Relaxed structures: P4/mmm MnAl(201) on P-62m CaP(10-10)

2 cells of MnAl(201) on 1 of CaP(10-10), with [010] along [0001]; the film is strained by +2.2% and +0.7% in the plane and −1.6% along its normal. The learned potential PET-MAD placed the film on the substrate, for up to three pairs of terminations. DFT then relaxed up to 6 Å on each side of the interface, with the rest of the substrate held and the rest of the film rigid, and the same atoms of each slab alone.

The interface (18 Al, 24 Ca, 18 Mn and 24 P atoms), relaxed in r2SCAN+rVV10:
84
Lattice="5.7042 0 0 0 7.626 0 0 0 50.4" pbc="T T F"
Ca 2.852 5.466 6.888
P 1.105 7.566 6.922
P 4.591 7.575 6.921
Ca 0.001 2.434 7.164
P 1.726 3.79 9.008
P 3.979 3.786 9.005
Ca 2.852 1.046 9.056
Ca 5.702 6.144 9.124
Ca 0 2.622 11.118
P 1.147 0 11.268
P 4.557 0 11.268
Ca 2.852 5.176 11.428
Ca 2.852 1.363 13.31
P 1.147 3.813 13.47
P 4.557 3.813 13.47
Ca 0 6.451 13.636
P 1.734 0 15.671
P 3.97 0 15.671
Ca 0 2.349 15.671
Ca 2.852 4.9 15.671
Ca 0 6.451 17.706
P 1.147 3.813 17.872
P 4.557 3.813 17.872
Ca 2.852 1.363 18.032
Ca 2.852 5.176 19.915
P 1.147 0 20.074
P 4.557 0 20.074
Ca 0 2.638 20.241
Ca 2.852 1.087 22.275
P 1.734 3.813 22.275
P 3.97 3.813 22.275
Ca 0 6.162 22.275
Ca 0 2.638 24.31
P 1.147 0 24.477
P 4.557 0 24.477
Ca 2.852 5.176 24.636
Ca 2.853 1.366 26.544
P 1.139 3.796 26.673
P 4.567 3.796 26.673
Ca 0.001 6.456 26.828
Ca 2.853 4.944 28.709
P 1.724 7.614 28.891
P 3.982 7.614 28.891
Ca 0.001 2.385 28.998
Ca 0.001 6.219 30.796
P 1.595 3.763 30.989
P 4.111 3.764 30.99
Ca 2.853 1.094 31.351
Mn 0.001 3.364 32.756
Mn 2.852 3.603 33.009
Al 1.444 5.739 33.556
Al 4.261 5.738 33.557
Mn 5.704 0.217 34.073
Mn 2.854 0.198 34.261
Al 1.442 2.342 34.798
Al 4.263 2.343 34.799
Mn 0.001 4.517 35.434
Mn 2.852 4.566 35.48
Al 1.409 6.715 36.118
Al 4.296 6.714 36.118
Mn 2.853 1.233 36.787
Mn 5.703 1.239 36.753
Al 1.426 3.398 37.4
Al 4.279 3.399 37.399
Mn 0.002 5.558 38.045
Mn 2.851 5.565 38.056
Al 1.426 0.1 38.714
Al 4.279 0.1 38.714
Mn 0 2.266 39.352
Mn 2.852 2.266 39.352
Al 1.426 4.431 39.99
Al 4.279 4.431 39.99
Mn 0 6.596 40.628
Mn 2.852 6.596 40.628
Al 1.426 1.135 41.267
Al 4.279 1.135 41.267
Mn 0 3.301 41.905
Mn 2.852 3.301 41.905
Al 1.426 5.466 42.543
Al 4.279 5.466 42.543
Mn 0 0.005 43.181
Mn 2.852 0.005 43.181
Al 1.426 2.171 43.819
Al 4.279 2.171 43.819

The strained slab of P4/mmm MnAl(201) alone (18 Al and 18 Mn atoms), relaxed in r2SCAN+rVV10:
36
Lattice="5.7042 0 0 0 7.626 0 0 0 24" pbc="T T F"
Mn 0.006 3.159 6.472
Mn 2.858 3.159 6.472
Al 1.432 5.327 7.059
Al 4.284 5.327 7.059
Mn 0.006 7.553 7.639
Mn 2.858 7.553 7.639
Al 1.432 2.077 8.432
Al 4.284 2.077 8.432
Mn 0.006 4.237 9.104
Mn 2.858 4.237 9.104
Al 1.432 6.393 9.671
Al 4.284 6.393 9.671
Mn 0.006 0.926 10.345
Mn 2.858 0.926 10.345
Al 1.432 3.098 11.019
Al 4.284 3.098 11.019
Mn 0.006 5.292 11.649
Mn 2.858 5.292 11.649
Al 1.432 7.437 12.319
Al 4.284 7.437 12.319
Mn 0.006 1.977 12.957
Mn 2.858 1.977 12.957
Al 1.432 4.142 13.595
Al 4.284 4.142 13.595
Mn 0.006 6.307 14.233
Mn 2.858 6.307 14.233
Al 1.432 0.846 14.872
Al 4.284 0.846 14.872
Mn 0.006 3.012 15.51
Mn 2.858 3.012 15.51
Al 1.432 5.177 16.148
Al 4.284 5.177 16.148
Mn 0.006 7.342 16.786
Mn 2.858 7.342 16.786
Al 1.432 1.882 17.424
Al 4.284 1.882 17.424

The interface (18 Al, 24 Ca, 18 Mn and 24 P atoms), relaxed in r2SCAN+rVV10:
84
Lattice="5.7042 0 0 0 7.626 0 0 0 50.4" pbc="T T F"
Ca 2.852 5.466 7.149
P 1.105 7.566 7.183
P 4.591 7.575 7.181
Ca 0.001 2.434 7.424
Ca 2.852 1.046 9.316
P 1.726 3.79 9.269
P 3.979 3.786 9.266
Ca 5.702 6.144 9.385
Ca 0 2.622 11.379
P 1.147 0 11.529
P 4.557 0 11.529
Ca 2.852 5.176 11.688
Ca 2.852 1.363 13.571
P 1.147 3.813 13.73
P 4.557 3.813 13.73
Ca 0 6.451 13.897
P 1.734 0 15.932
P 3.97 0 15.932
Ca 0 2.349 15.932
Ca 2.852 4.9 15.932
Ca 0 6.451 17.966
P 1.147 3.813 18.133
P 4.557 3.813 18.133
Ca 2.852 1.363 18.293
Ca 2.852 5.176 20.175
P 1.147 0 20.334
P 4.557 0 20.334
Ca 0 2.638 20.501
Ca 2.852 1.087 22.536
P 1.734 3.813 22.536
P 3.97 3.813 22.536
Ca 0 6.162 22.536
Ca 0 2.638 24.57
P 1.147 0 24.737
P 4.557 0 24.737
Ca 2.852 5.176 24.897
Ca 2.851 1.35 26.748
P 1.15 3.769 27.005
P 4.551 3.769 27.005
Ca 5.703 6.4 27.028
P 1.741 7.545 29.023
P 3.959 7.545 29.023
Ca 5.702 2.263 29.23
Ca 2.85 4.798 29.234
Ca 5.702 6.039 30.696
Ca 2.849 1.276 31.346
P 1.223 3.587 31.587
P 4.477 3.588 31.587
Mn 2.85 4.679 33.224
Al 1.412 6.964 33.176
Al 4.286 6.966 33.177
Mn 5.697 4.697 33.51
Al 4.282 2.449 34.149
Al 1.416 2.454 34.15
Mn 0 0.419 35.007
Mn 2.846 0.451 34.968
Al 1.429 5.809 35.519
Al 4.269 5.814 35.522
Mn 2.853 3.623 36.077
Mn 5.697 3.621 36.082
Al 1.429 1.519 36.852
Al 4.269 1.514 36.851
Mn 0 6.958 37.489
Mn 2.845 6.957 37.47
Al 1.424 4.768 38.072
Al 4.274 4.771 38.073
Mn 2.849 2.639 38.772
Mn 5.701 2.639 38.772
Al 1.423 0.473 39.41
Al 4.275 0.473 39.41
Mn 2.849 5.934 40.048
Mn 5.701 5.934 40.048
Al 1.423 3.769 40.686
Al 4.275 3.769 40.686
Mn 2.849 1.604 41.324
Mn 5.701 1.604 41.324
Al 1.423 7.064 41.962
Al 4.275 7.064 41.962
Mn 2.849 4.899 42.6
Mn 5.701 4.899 42.6
Al 1.423 2.734 43.239
Al 4.275 2.734 43.239
Mn 2.849 0.568 43.877
Mn 5.701 0.568 43.877

The strained slab of P4/mmm MnAl(201) alone (18 Al and 18 Mn atoms), relaxed in r2SCAN+rVV10:
36
Lattice="5.7042 0 0 0 7.626 0 0 0 24" pbc="T T F"
Al 1.426 6.586 6.523
Al 4.278 6.586 6.523
Mn 0 4.419 7.108
Mn 2.852 4.42 7.108
Al 1.426 2.203 7.677
Al 4.278 2.203 7.677
Mn 0 0.082 8.401
Mn 2.852 0.082 8.401
Al 1.426 5.547 9.078
Al 4.278 5.547 9.078
Mn 0 3.354 9.719
Mn 2.852 3.354 9.719
Al 1.426 1.203 10.344
Al 4.278 1.203 10.344
Mn 0 6.668 11.014
Mn 2.852 6.668 11.014
Al 1.426 4.498 11.648
Al 4.278 4.498 11.648
Mn 0 2.338 12.319
Mn 2.852 2.338 12.319
Al 1.426 0.173 12.957
Al 4.278 0.173 12.957
Mn 0 5.633 13.595
Mn 2.852 5.633 13.595
Al 1.426 3.468 14.233
Al 4.278 3.468 14.233
Mn 0 1.303 14.872
Mn 2.852 1.303 14.872
Al 1.426 6.764 15.51
Al 4.278 6.764 15.51
Mn 0 4.598 16.148
Mn 2.852 4.598 16.148
Al 1.426 2.433 16.786
Al 4.278 2.433 16.786
Mn 0 0.268 17.424
Mn 2.852 0.268 17.424
